Relaxed structures: C2/m HgCdO2(010) on P-1 In4Sn3O12(01-1)

2 cells of HgCdO2(010) on 1 of In4Sn3O12(01-1), with [100] along [100]; the film is strained by +3.0% and +0.7% in the plane and −1.9% along its normal. The learned potential PET-MAD placed the film on the substrate, for up to three pairs of terminations. DFT then relaxed up to 6 Å on each side of the interface, with the rest of the substrate held and the rest of the film rigid, and the same atoms of each slab alone.

The interface (26 Cd, 26 Hg, 32 In, 148 O and 24 Sn atoms), relaxed in r2SCAN+rVV10:
256
Lattice="6.1776 0 0 -3.0839 12.6525 0 0 0 57.6" pbc="T T F"
O -0.537 9.841 6.565
O -0.319 6.119 6.806
O 2.554 8.165 6.762
O -0.229 3.133 7.031
O 2.652 11.388 6.984
O 2.622 4.428 7.07
O 1.015 0.753 7.442
In -1.493 8.031 7.353
Sn 1.66 2.678 7.599
Sn 4.676 4.647 7.57
In 1.66 6.465 7.62
In 1.424 9.781 7.632
Sn -1.579 11.306 7.588
In 5.01 0.622 7.689
O 3.591 2.14 8.04
O 0.275 11.827 8.216
O 3.774 6.385 8.407
O 0.409 8.098 8.621
O -2.11 9.632 8.649
O 1.381 2.698 9.61
O 4.867 4.27 9.551
O 5.053 0.69 9.85
O 1.464 5.96 9.789
O 1.71 10.177 9.921
O -1.807 11.826 10.089
In 3.817 2.563 10.266
In 0.399 11.731 10.382
In 3.542 5.998 10.502
Sn 0.72 7.905 10.616
Sn 3.606 9.855 10.571
Sn 0.678 1.048 10.707
In 0.519 4.419 10.796
O 2.798 7.976 10.928
O -0.611 9.429 11.127
O 2.695 1.104 11.324
O -0.721 6.425 11.277
O 2.88 4.139 11.446
O -0.46 2.64 11.542
O 0.616 11.608 12.494
O 3.421 10.103 12.59
O 0.537 0.468 12.704
O 0.836 7.831 12.762
O 0.717 4.874 12.936
O 3.47 6.267 13.167
In -0.4 9.856 13.26
Sn 2.545 0.568 13.367
Sn -0.62 6.394 13.394
Sn 2.652 4.388 13.476
In -0.271 2.489 13.623
In 2.726 8.268 13.565
In 2.477 11.666 13.729
O 1.902 2.479 13.804
O 4.377 0.963 14.133
O 4.562 4.045 14.086
O -1.372 8.28 14.213
O -1.15 11.539 14.442
O 1.443 9.921 14.539
O -0.311 6.175 15.398
O 2.283 4.557 15.496
O 2.505 7.816 15.724
O -0.16 2.481 15.804
O 2.748 12.051 15.851
O 2.314 0.964 16.133
In 4.834 4.429 16.208
In 4.488 0.954 16.314
In -1.593 7.828 16.372
Sn 1.752 9.702 16.543
Sn -1.52 11.708 16.461
Sn 1.672 2.875 16.57
In 1.532 6.239 16.677
O -2.337 9.829 16.77
O 0.415 11.222 17.001
O 3.679 2.975 17.233
O 0.296 8.264 17.175
O 3.889 5.993 17.348
O 0.517 4.488 17.443
O 4.71 0.797 18.397
O -1.745 11.945 18.492
O 1.548 2.31 18.607
O 1.847 9.673 18.665
O 1.728 6.716 18.839
O -1.697 8.109 19.07
In 0.611 11.698 19.163
Sn 3.556 2.41 19.27
Sn 0.391 8.236 19.297
Sn 3.663 6.23 19.379
In 0.74 4.331 19.526
In -2.441 10.109 19.468
In 0.394 0.856 19.632
O 2.913 4.321 19.707
O 5.388 2.804 20.036
O -0.605 5.887 19.989
O -0.361 10.122 20.116
O 2.945 0.728 20.344
O 2.454 11.763 20.442
O 0.7 8.017 21.301
O 3.293 6.399 21.398
O 3.515 9.658 21.627
O 0.851 4.322 21.707
O 0.666 1.24 21.754
O 3.325 2.806 22.036
In -0.333 6.271 22.111
In -0.679 2.796 22.217
In -0.582 9.67 22.275
Sn 2.575 0.897 22.364
Sn 2.763 11.544 22.446
Sn 2.683 4.717 22.473
In 2.543 8.081 22.58
O -1.326 11.67 22.673
O 4.51 0.411 22.904
O 4.69 4.817 23.136
O 1.307 10.106 23.078
O 1.528 6.33 23.346
O -1.278 7.834 23.25
O -0.474 2.66 24.319
O 2.357 1.175 24.405
O 2.528 4.14 24.516
O 2.884 11.517 24.534
O 2.733 8.525 24.73
O -0.673 9.898 24.978
In 4.707 0.938 25.084
Sn 4.572 4.24 25.14
Sn 1.416 10.091 25.128
Sn -1.519 8.02 25.283
In -1.403 11.958 25.285
In 1.78 6.14 25.462
O 3.925 6.104 25.595
In 1.45 2.722 25.683
O 0.362 7.605 25.884
O 0.678 11.954 25.911
O 0.193 4.609 26.052
O 3.885 2.672 26.329
O 0.362 1.027 26.363
O 1.711 9.812 27.072
O -1.904 8.144 27.32
O -1.67 11.475 27.351
O 1.917 6.214 27.702
O 1.681 3.252 27.929
In 0.585 8.174 27.926
In 0.493 11.472 28.039
In 0.287 4.805 28.191
Sn 0.687 0.555 28.349
O 2.764 0.802 28.282
In 3.528 9.909 28.304
Sn 3.599 2.639 28.389
O 4.333 4.604 28.505
Sn 3.637 6.706 28.722
O 5.511 2.019 28.891
O 2.374 11.768 28.95
O -0.386 9.793 28.986
O -0.44 6.691 29.142
O 2.435 8.384 29.302
O 1.139 0.277 30.478
O 3.29 2.453 30.565
O 3.058 6.366 30.719
Cd 5.235 1.173 30.918
Cd 0.704 7.897 30.876
Hg 3.186 4.404 30.952
Hg -1.499 11 30.973
O -0.944 9.241 31.705
Cd 2.182 1.246 32.338
Hg -0.004 4.421 32.39
O -0.223 6.395 32.369
O 1.102 12.639 32.42
O 0.184 2.433 32.464
Cd 3.91 7.625 32.498
Hg 1.516 10.674 32.456
O 1.919 8.726 32.572
O 2.808 6.24 34.05
O -1.883 12.588 34.004
Cd 5.324 1.098 34.142
O 3.271 2.285 34.082
Hg 3.048 4.269 34.108
Cd 0.733 7.453 34.143
Hg -1.577 10.6 34.164
O -1.269 8.642 34.384
Cd 2.259 1.037 35.808
O 0.204 2.213 35.808
Hg -0.057 4.201 35.809
O -0.318 6.188 35.808
Cd 3.805 7.364 35.808
O 1.751 8.539 35.808
Hg 1.489 10.527 35.809
O 1.229 12.514 35.808
Cd 5.347 1.037 37.506
O 3.293 2.213 37.506
Hg 3.031 4.201 37.507
O 2.771 6.188 37.506
Cd 0.717 7.364 37.506
O -1.338 8.539 37.506
Hg -1.599 10.527 37.507
O -1.86 12.514 37.506
Cd 2.259 1.037 39.205
O 0.204 2.213 39.205
Hg -0.057 4.201 39.206
O -0.318 6.188 39.205
Cd 3.805 7.364 39.205
O 1.751 8.539 39.205
Hg 1.489 10.527 39.206
O 1.229 12.514 39.205
Cd 5.347 1.037 40.903
O 3.293 2.213 40.903
Hg 3.031 4.201 40.904
O 2.771 6.188 40.903
Cd 0.717 7.364 40.903
O -1.338 8.539 40.903
Hg -1.599 10.527 40.904
O -1.86 12.514 40.903
Cd 2.259 1.037 42.602
O 0.204 2.213 42.602
Hg -0.057 4.201 42.603
O -0.318 6.188 42.602
Cd 3.805 7.364 42.602
O 1.751 8.539 42.602
Hg 1.489 10.527 42.603
O 1.229 12.514 42.602
Cd 5.347 1.037 44.3
O 3.293 2.213 44.3
Hg 3.031 4.201 44.301
O 2.771 6.188 44.3
Cd 0.717 7.364 44.3
O -1.338 8.539 44.3
Hg -1.599 10.527 44.301
O -1.86 12.514 44.3
Cd 2.259 1.037 45.999
O 0.204 2.213 45.999
Hg -0.057 4.201 46
O -0.318 6.188 45.999
Cd 3.805 7.364 45.999
O 1.751 8.539 45.999
Hg 1.489 10.527 46
O 1.229 12.514 45.999
Cd 5.349 1.033 47.656
O 3.31 2.226 47.688
Hg 3.034 4.195 47.67
O 2.757 6.164 47.679
Cd 0.718 7.359 47.656
O -1.321 8.552 47.688
Hg -1.597 10.521 47.67
O -1.874 12.49 47.679
O 0.307 2.24 49.333
Hg -0.053 4.186 49.345
O -0.414 6.133 49.322
O 1.854 8.566 49.333
Hg 1.494 10.513 49.345
O 1.133 12.459 49.322
Cd 2.26 1.02 49.471
Cd 3.807 7.347 49.471
Cd 5.349 1.017 50.821
Cd 0.719 7.343 50.821
O 3.543 2.243 50.985
Hg 3.037 4.174 51.004
O 2.518 6.1 50.957
O -1.088 8.569 50.985
Hg -1.594 10.5 51.004
O -2.113 12.427 50.957

The strained slab of C2/m HgCdO2(010) alone (26 Cd, 26 Hg and 52 O atoms), relaxed in r2SCAN+rVV10:
104
Lattice="6.1776 0 0 -3.0839 12.6525 0 0 0 33.6" pbc="T T F"
O 3.547 2.285 6.737
Hg 3.035 4.216 6.726
O -1.083 8.611 6.737
Hg -1.595 10.542 6.726
O 2.519 6.146 6.75
O -2.112 12.472 6.75
Cd 5.35 1.056 6.877
Cd 0.72 7.382 6.877
Cd 2.262 1.06 8.253
Cd 3.809 7.386 8.253
O 0.304 2.274 8.374
Hg -0.053 4.224 8.366
O -0.411 6.174 8.382
O 1.851 8.6 8.374
Hg 1.494 10.55 8.366
O 1.136 12.5 8.382
O 3.311 2.257 10.016
Hg 3.035 4.233 10.03
O 2.759 6.208 10.024
O -1.32 8.583 10.016
Hg -1.596 10.559 10.03
O -1.872 12.534 10.024
Cd 5.351 1.07 10.054
Cd 0.72 7.396 10.054
Cd 2.261 1.074 11.704
O 0.206 2.25 11.704
Hg -0.056 4.237 11.705
O -0.316 6.225 11.704
Cd 3.807 7.4 11.704
O 1.753 8.576 11.704
Hg 1.491 10.563 11.705
O 1.231 12.551 11.704
Cd 5.349 1.074 13.403
O 3.295 2.25 13.403
Hg 3.033 4.237 13.404
O 2.773 6.225 13.403
Cd 0.719 7.4 13.403
O -1.336 8.576 13.403
Hg -1.598 10.563 13.404
O -1.858 12.551 13.403
Cd 2.261 1.074 15.101
O 0.206 2.25 15.101
Hg -0.056 4.237 15.102
O -0.316 6.225 15.101
Cd 3.807 7.4 15.101
O 1.753 8.576 15.101
Hg 1.491 10.563 15.102
O 1.231 12.551 15.101
Cd 5.349 1.074 16.8
O 3.295 2.25 16.8
Hg 3.033 4.237 16.801
O 2.773 6.225 16.8
Cd 0.719 7.4 16.8
O -1.336 8.576 16.8
Hg -1.598 10.563 16.801
O -1.858 12.551 16.8
Cd 2.261 1.074 18.498
O 0.206 2.25 18.498
Hg -0.056 4.237 18.499
O -0.316 6.225 18.498
Cd 3.807 7.4 18.498
O 1.753 8.576 18.498
Hg 1.491 10.563 18.499
O 1.231 12.551 18.498
Cd 5.349 1.074 20.197
O 3.295 2.25 20.197
Hg 3.033 4.237 20.198
O 2.773 6.225 20.197
Cd 0.719 7.4 20.197
O -1.336 8.576 20.197
Hg -1.598 10.563 20.198
O -1.858 12.551 20.197
Cd 2.261 1.074 21.895
O 0.206 2.25 21.895
Hg -0.056 4.237 21.896
O -0.316 6.225 21.895
Cd 3.807 7.4 21.895
O 1.753 8.576 21.895
Hg 1.491 10.563 21.896
O 1.231 12.551 21.895
Cd 5.351 1.07 23.553
O 3.312 2.263 23.585
Hg 3.036 4.232 23.566
O 2.759 6.201 23.575
Cd 0.72 7.396 23.553
O -1.319 8.589 23.585
Hg -1.595 10.558 23.566
O -1.872 12.527 23.575
O 0.309 2.276 25.229
Hg -0.051 4.223 25.241
O -0.412 6.17 25.218
O 1.856 8.603 25.229
Hg 1.496 10.549 25.241
O 1.135 12.496 25.218
Cd 2.262 1.057 25.367
Cd 3.809 7.383 25.367
Cd 5.351 1.053 26.717
Cd 0.721 7.38 26.717
O 3.545 2.279 26.881
Hg 3.039 4.21 26.901
O 2.52 6.137 26.854
O -1.086 8.605 26.881
Hg -1.592 10.537 26.901
O -2.111 12.463 26.854

The interface (26 Cd, 26 Hg, 32 In, 148 O and 24 Sn atoms), relaxed in r2SCAN+rVV10:
256
Lattice="6.1776 0 0 -3.0839 12.6525 0 0 0 57.6" pbc="T T F"
O 1.531 2.589 6.58
O 4.722 4.396 6.603
O 4.942 0.688 6.811
O 1.516 6.141 6.861
O 1.77 10.111 6.939
O -1.668 11.743 7.046
In 3.746 2.611 7.286
In 0.521 11.776 7.402
In 0.521 4.355 7.546
Sn 0.649 1.051 7.583
In 3.568 5.914 7.581
Sn 3.651 9.95 7.624
Sn 0.87 7.894 7.72
O 2.971 8.017 7.873
O -0.567 9.37 7.869
O 2.708 1.037 8.348
O -0.71 6.542 8.292
O -0.469 2.642 8.491
O 2.76 4.134 8.485
O 0.648 11.524 9.489
O 0.536 0.423 9.634
O 3.533 10.114 9.631
O 0.865 7.939 9.78
O 0.671 4.87 9.921
O 3.451 6.263 10.136
Sn 2.537 0.562 10.342
In -0.366 9.849 10.282
Sn -0.624 6.369 10.377
Sn 2.596 4.374 10.482
In -0.29 2.516 10.572
In 2.767 8.273 10.591
In 2.489 11.691 10.734
O 1.863 2.454 10.812
O 4.378 0.945 11.117
O 4.521 4.035 11.089
O -1.347 8.265 11.21
O -1.13 11.54 11.444
O 1.496 9.928 11.54
O -0.311 6.175 12.396
O 2.283 4.557 12.493
O 2.505 7.816 12.721
O -0.16 2.481 12.801
O 2.748 12.051 12.848
O 2.314 0.964 13.13
In 4.834 4.429 13.205
In 4.488 0.954 13.311
In -1.593 7.828 13.369
Sn 1.752 9.702 13.54
Sn -1.52 11.708 13.458
Sn 1.672 2.875 13.567
In 1.532 6.239 13.675
O -2.337 9.829 13.767
O 0.415 11.222 13.999
O 3.679 2.975 14.23
O 0.296 8.264 14.172
O 3.889 5.993 14.345
O 0.517 4.488 14.44
O 4.71 0.797 15.394
O -1.745 11.945 15.489
O 1.548 2.31 15.604
O 1.847 9.673 15.662
O 1.728 6.716 15.836
O -1.697 8.109 16.067
In 0.611 11.698 16.16
Sn 3.556 2.41 16.267
Sn 0.391 8.236 16.294
Sn 3.663 6.23 16.376
In 0.74 4.331 16.523
In -2.441 10.109 16.465
In 0.394 0.856 16.629
O 2.913 4.321 16.704
O 5.388 2.804 17.033
O -0.605 5.887 16.986
O -0.361 10.122 17.113
O 2.945 0.728 17.341
O 2.454 11.763 17.439
O 0.7 8.017 18.298
O 3.293 6.399 18.396
O 3.515 9.658 18.624
O 0.851 4.322 18.704
O 0.666 1.24 18.751
O 3.325 2.806 19.033
In -0.333 6.271 19.108
In -0.679 2.796 19.214
In -0.582 9.67 19.272
Sn 2.575 0.897 19.361
Sn 2.763 11.544 19.443
Sn 2.683 4.717 19.47
In 2.543 8.081 19.577
O -1.326 11.67 19.67
O 4.51 0.411 19.901
O 4.69 4.817 20.133
O 1.307 10.106 20.075
O -1.278 7.834 20.248
O 1.528 6.33 20.343
O -0.456 2.639 21.297
O 2.349 1.134 21.392
O 2.559 4.152 21.507
O 2.858 11.515 21.565
O 2.739 8.558 21.739
O -0.686 9.951 21.97
In 4.706 0.887 22.063
Sn 4.567 4.252 22.17
Sn 1.402 10.078 22.197
Sn -1.504 8.072 22.279
In 1.75 6.173 22.426
In -1.43 11.951 22.368
In 1.405 2.698 22.532
O 3.924 6.162 22.607
O 0.221 4.646 22.936
O 0.406 7.729 22.889
O 0.65 11.964 23.016
O 3.956 2.57 23.244
O 0.371 0.952 23.342
O 1.679 9.869 24.215
O -1.88 8.28 24.299
O -1.686 11.476 24.539
O 1.863 6.207 24.583
O 1.672 3.05 24.663
O 4.322 4.622 24.939
In 0.685 8.155 25.043
In 0.331 4.659 25.052
In 0.425 11.482 25.136
Sn 0.746 0.753 25.346
Sn 3.596 2.696 25.262
Sn 3.689 6.581 25.332
O 2.814 0.811 25.438
In 3.58 9.93 25.593
O 5.516 2.182 25.814
O -0.471 6.661 25.956
O 2.309 11.905 26.023
O 2.539 8.244 26.301
O -0.319 9.747 26.267
O 0.572 4.478 27.073
O 3.376 2.832 27.314
O 3.505 6.006 27.28
O 0.903 0.692 27.456
In -0.514 2.813 27.916
Sn -0.543 6.065 27.973
O -2.419 10.524 27.973
Sn 2.426 12.059 28.049
In 2.408 4.5 28.288
O 0.379 11.75 28.274
In 2.792 7.814 28.436
O -1.241 7.936 28.394
Sn -0.444 9.811 28.358
In 2.632 1.246 28.652
O 1.236 6.308 28.908
O 4.896 1.126 29.038
O 4.783 4.541 28.967
O 1.412 9.288 28.952
O 1.295 2.936 29.187
O -0.871 9.651 30.502
O 3.16 7.285 30.623
O 1.952 0.899 30.7
Cd -0.146 2.212 30.894
Cd 1.066 8.277 30.89
Hg -1.008 11.592 30.887
Hg 3.641 5.343 31.023
O 4.214 3.484 31.454
Cd -1.967 8.347 32.334
O 4.953 0.818 32.371
Hg 0.475 5.147 32.438
O 0.036 7.106 32.408
O 2.205 9.515 32.449
Hg 2.043 11.496 32.396
Cd 2.915 2.063 32.498
O 0.923 3.215 32.592
O 1.788 0.73 34.048
O -0.867 9.425 34.041
Cd -0.29 1.944 34.138
O 3.24 7.08 34.054
Cd 1.193 8.243 34.133
Hg -1.074 11.408 34.085
Hg 3.557 5.103 34.177
O 3.889 3.147 34.338
O 4.823 0.707 35.8
Cd 2.769 1.883 35.8
O 0.714 3.059 35.8
Hg 0.453 5.046 35.801
O 0.192 7.034 35.8
Cd -1.862 8.209 35.8
O 2.261 9.385 35.8
Hg 1.999 11.372 35.801
O 1.734 0.707 37.498
Cd -0.32 1.883 37.498
O 3.803 3.059 37.498
Hg 3.541 5.046 37.499
O 3.281 7.034 37.498
Cd 1.227 8.209 37.498
O -0.828 9.385 37.498
Hg -1.089 11.372 37.499
O 4.823 0.707 39.197
Cd 2.769 1.883 39.197
O 0.714 3.059 39.197
Hg 0.453 5.046 39.198
O 0.192 7.034 39.197
Cd -1.862 8.209 39.197
O 2.261 9.385 39.197
Hg 1.999 11.372 39.198
O 1.734 0.707 40.895
Cd -0.32 1.883 40.895
O 3.803 3.059 40.895
Hg 3.541 5.046 40.896
O 3.281 7.034 40.895
Cd 1.227 8.209 40.895
O -0.828 9.385 40.895
Hg -1.089 11.372 40.896
O 4.823 0.707 42.594
Cd 2.769 1.883 42.594
O 0.714 3.059 42.594
Hg 0.453 5.046 42.595
O 0.192 7.034 42.594
Cd -1.862 8.209 42.594
O 2.261 9.385 42.594
Hg 1.999 11.372 42.595
O 1.734 0.707 44.292
Cd -0.32 1.883 44.292
O 3.803 3.059 44.292
Hg 3.541 5.046 44.293
O 3.281 7.034 44.292
Cd 1.227 8.209 44.292
O -0.828 9.385 44.292
Hg -1.089 11.372 44.293
O 4.823 0.707 45.991
Cd 2.769 1.883 45.991
O 0.714 3.059 45.991
Hg 0.453 5.046 45.992
O 0.192 7.034 45.991
Cd -1.862 8.209 45.991
O 2.261 9.385 45.991
Hg 1.999 11.372 45.992
Cd -0.319 1.878 47.648
Cd 1.228 8.205 47.648
O 1.72 0.683 47.67
O 3.82 3.071 47.68
Hg 3.544 5.041 47.662
O 3.267 7.01 47.67
O -0.811 9.398 47.68
Hg -1.087 11.367 47.662
O 4.727 0.652 49.314
O 0.817 3.085 49.325
Hg 0.457 5.032 49.337
O 0.096 6.978 49.314
O 2.364 9.412 49.325
Hg 2.004 11.358 49.337
Cd 2.77 1.866 49.463
Cd -1.86 8.192 49.463
Cd -0.318 1.862 50.813
Cd 1.229 8.188 50.813
O 1.481 0.62 50.949
O 3.028 6.946 50.949
O 4.053 3.088 50.977
Hg 3.547 5.019 50.996
O -0.578 9.414 50.977
Hg -1.084 11.345 50.996
